Relaxed crystal structures

LaAuSb (P63/mmc), relaxed in r2SCAN+rVV10:
{"group": "P6_3/mmc", "cell": {"a": 4.662, "c": 16.988}, "sites": [["La", "2a", 0, 0, 0], ["La", "2b", 0, 0, 0.25], ["Au", "4f", "1/3", "2/3", 0.1612], ["Sb", "4f", "1/3", "2/3", 0.6114]]}

BaAu2Te2 (P-3m1), relaxed in r2SCAN+rVV10:
{"group": "P-3m1", "cell": {"a": 4.716, "c": 7.954}, "sites": [["Ba", "1a", 0, 0, 0], ["Au", "2d", "1/3", "2/3", 0.7096], ["Te", "2d", "1/3", "2/3", 0.2855]]}

Au2WTe4 (I-42m), relaxed in r2SCAN+rVV10:
{"group": "I-42m", "cell": {"a": 5.978, "c": 11.799}, "sites": [["W", "2a", 0, 0, 0], ["Au", "4c", 0, 0.5, 0], ["Te", "8i", 0.2361, 0.2361, 0.1421]]}

Au4TiTe4 (P-43m), relaxed in r2SCAN+rVV10:
{"group": "P-43m", "cell": {"a": 6.27}, "sites": [["Au", "1a", 0, 0, 0], ["Au", "3c", 0, 0.5, 0.5], ["Ti", "1b", 0.5, 0.5, 0.5], ["Te", "4e", 0.2506, 0.2506, 0.2506]]}

LaAuTe (Pnma), relaxed in r2SCAN:
{"group": "Pnma", "cell": {"a": 8.228, "b": 4.578, "c": 9.348}, "sites": [["La", "4c", 0.2283, 0.25, 0.1491], ["Au", "4c", 0.1012, 0.25, 0.4679], ["Te", "4c", 0.064, 0.25, 0.8292]]}
